Relaxed surfaces of ZrRhSi2 (Pnma)

Miller indices refer to the conventional cell with roughly a = 6.5 Å, b = 4.0 Å, c = 9.7 Å. A slab's termination, or an adsorbate's site, needn't be the most stable one. Unless it was free, the lattice is the bulk crystal's, which may come from another functional.

A (101) slab (8 Rh, 16 Si and 8 Zr atoms), relaxed in r2SCAN:
32
Lattice="4.0504 0 0 0 11.429 0 0 0 24.8106" pbc="T T F"
Zr 3.038 10.161 7.587
Si 1.013 0.604 7.672
Si 3.038 6.957 8.021
Si 1.013 3.465 8.242
Si 1.013 8.434 8.357
Rh 3.038 4.5 8.842
Zr 3.038 1.641 9.276
Rh 1.013 10.74 9.795
Zr 1.013 6.319 9.989
Rh 3.038 8.649 9.952
Rh 1.013 3.502 10.725
Si 3.038 10.82 11.045
Si 3.038 4.692 11.22
Si 1.013 1.128 11.276
Si 3.038 7.104 11.802
Zr 1.013 9.032 12.051
Zr 3.038 2.397 12.759
Si 1.013 4.325 13.008
Si 3.038 10.301 13.535
Si 1.013 6.737 13.59
Si 1.013 0.609 13.766
Rh 3.038 7.927 14.085
Zr 3.038 5.11 14.822
Rh 1.013 2.78 14.858
Rh 3.038 0.689 15.015
Zr 1.013 9.788 15.535
Rh 1.013 6.929 15.969
Si 3.038 2.995 16.454
Si 3.038 7.964 16.568
Si 1.013 4.472 16.79
Si 3.038 10.825 17.138
Zr 1.013 1.268 17.224

A (211) slab (20 Rh, 40 Si and 20 Zr atoms), relaxed in r2SCAN:
80
Lattice="10.2819 0 0 3.1912 9.8362 0 0 0 26.194" pbc="T T F"
Si 9.688 1.736 7.673
Rh 1.673 2.462 7.806
Si 3.407 7.798 7.779
Si 11.517 6.69 7.939
Si 7.564 2.812 8.006
Zr 4.819 2.885 8.187
Si 8.428 9.622 8.211
Zr 6.176 7.882 8.269
Si 2.431 4.545 8.385
Rh 6.858 5.093 8.379
Rh 9.129 7.237 8.369
Zr 11.276 9.404 8.431
Zr 9.774 4.402 8.481
Si 4.587 5.658 8.638
Si 3.077 0.807 8.726
Rh 0.731 0.012 9.049
Si 6.431 1.093 10.025
Rh 8.772 1.803 10.038
Si 8.161 5.963 10.105
Si 10.546 7.277 10.231
Zr 1.382 2.499 10.403
Zr 3.032 7.357 10.512
Rh 3.612 4.557 10.644
Si 4.142 2.171 10.699
Si 5.388 8.902 10.678
Zr 6.527 3.689 10.78
Rh 5.898 6.476 10.796
Zr 8.161 8.603 10.875
Si 9.317 3.901 11.138
Si 11.605 5.146 11.075
Si 10.156 0.213 11.279
Rh 11.067 9.315 11.474
Rh 5.583 1.166 12.323
Si 3.299 0.401 12.484
Si 4.988 5.24 12.626
Si 7.404 6.591 12.645
Zr 8.456 1.901 12.93
Zr 10.19 6.795 12.966
Si 0.951 1.548 13.094
Rh 10.754 3.976 13.054
Rh 2.719 5.86 13.14
Si 12.523 8.288 13.1
Zr 3.283 3.041 13.228
Zr 5.017 7.935 13.264
Si 6.069 3.245 13.549
Si 8.485 4.596 13.568
Si 10.174 9.436 13.71
Rh 7.89 8.67 13.871
Rh 2.406 0.521 14.72
Si 3.317 9.623 14.915
Si 1.868 4.69 15.119
Si 4.156 5.935 15.056
Zr 5.312 1.233 15.319
Rh 7.575 3.36 15.398
Zr 6.946 6.147 15.414
Si 8.085 0.934 15.516
Rh 9.861 5.279 15.55
Si 9.331 7.665 15.495
Zr 10.441 2.479 15.682
Zr 12.091 7.337 15.791
Si 2.927 2.559 15.963
Si 5.312 3.874 16.089
Rh 4.701 8.033 16.156
Si 7.042 8.743 16.169
Rh 12.742 9.824 17.145
Si 10.396 9.029 17.468
Si 8.886 4.178 17.556
Zr 3.699 5.434 17.713
Zr 2.197 0.432 17.763
Rh 4.345 2.6 17.825
Rh 6.615 4.743 17.815
Si 11.042 5.291 17.809
Zr 7.297 1.954 17.925
Si 5.045 0.215 17.983
Zr 8.654 6.951 18.007
Si 5.909 7.024 18.188
Si 1.956 3.146 18.255
Si 10.066 2.038 18.415
Rh 11.8 7.374 18.388
Si 3.785 8.1 18.521

A (010) slab (12 Rh, 24 Si and 12 Zr atoms), relaxed in r2SCAN:
48
Lattice="6.332 0 0 0 9.5146 0 0 0 25.1261" pbc="T T F"
Si 0.38 1.454 7.41
Si 3.546 3.303 7.41
Si 1.72 5.116 7.398
Si 4.886 9.155 7.398
Zr 4.661 6.374 7.622
Zr 1.495 7.898 7.622
Rh 2.739 0.949 7.703
Rh 5.905 3.808 7.703
Si 1.46 0.323 9.543
Zr 4.746 1.693 9.454
Zr 1.58 3.064 9.454
Si 4.626 4.434 9.543
Si 2.804 6.245 9.527
Si 5.97 8.027 9.527
Rh 0.512 5.737 9.573
Rh 3.678 8.535 9.573
Si 0.302 1.521 11.525
Si 3.468 3.236 11.525
Zr 4.763 6.507 11.544
Zr 1.597 7.764 11.544
Rh 2.635 0.946 11.565
Rh 5.801 3.811 11.565
Si 1.69 5.006 11.551
Si 4.856 9.266 11.551
Si 1.476 0.249 13.575
Zr 4.735 1.75 13.582
Zr 1.569 3.007 13.582
Si 4.642 4.509 13.575
Rh 0.531 5.704 13.561
Si 2.864 6.278 13.601
Si 6.03 7.994 13.601
Rh 3.697 8.568 13.561
Rh 2.654 0.979 15.553
Si 0.362 1.488 15.599
Si 3.527 3.269 15.599
Rh 5.82 3.778 15.553
Si 1.706 5.08 15.583
Si 4.872 9.192 15.583
Zr 4.752 6.451 15.672
Zr 1.586 7.821 15.672
Rh 0.427 5.706 17.423
Rh 3.593 8.566 17.423
Zr 4.837 1.617 17.504
Zr 1.671 3.14 17.504
Si 1.446 0.359 17.728
Si 4.612 4.398 17.728
Si 2.786 6.211 17.716
Si 5.952 8.061 17.716

A (102) slab (12 Rh, 24 Si and 12 Zr atoms), relaxed in r2SCAN with the first 20 atoms held:
48
Lattice="4.0504 0 0 0 15.84 0 0 0 26.5446" pbc="T T F"
Si 1.013 6.753 11.303
Rh 1.013 13.496 11.309
Si 3.038 14.852 11.438
Si 3.038 5.053 11.608
Rh 1.013 9.239 11.705
Rh 3.038 7.254 12.57
Si 1.013 11.44 12.667
Si 1.013 1.641 12.837
Rh 3.038 2.996 12.966
Si 3.038 9.739 12.972
Si 1.013 15.032 13.155
Zr 1.013 5.158 13.558
Zr 3.038 13.13 13.597
Zr 3.038 0.557 14.52
Zr 1.013 8.425 14.481
Si 3.038 6.523 14.923
Rh 1.013 2.719 15.113
Si 1.013 11.816 15.107
Si 3.038 4.074 15.241
Si 3.038 10.116 15.412
Si 1.013 1.65 7.632
Si 3.038 15.813 7.839
Rh 1.013 4.066 8.131
Rh 3.038 2.216 8.869
Si 1.013 6.347 8.851
Si 3.038 4.83 9.043
Si 1.013 12.621 9.018
Rh 3.038 13.835 9.245
Si 1.013 9.975 9.317
Zr 3.038 8.127 9.673
Zr 1.013 0.07 9.802
Zr 3.038 11.325 10.606
Zr 1.013 3.402 10.658
Si 3.038 1.491 11.111
Rh 1.013 14.297 15.524
Rh 3.038 12.329 16.284
Si 1.013 0.676 16.558
Si 1.013 6.687 16.668
Rh 3.038 8.049 16.711
Si 3.038 14.913 16.888
Si 1.013 4.26 17.195
Zr 3.038 2.381 17.334
Zr 1.013 10.278 17.448
Zr 1.013 13.445 18.223
Zr 3.038 5.84 18.436
Rh 1.013 7.828 18.703
Si 3.038 11.708 18.732
Si 3.038 8.926 19.077
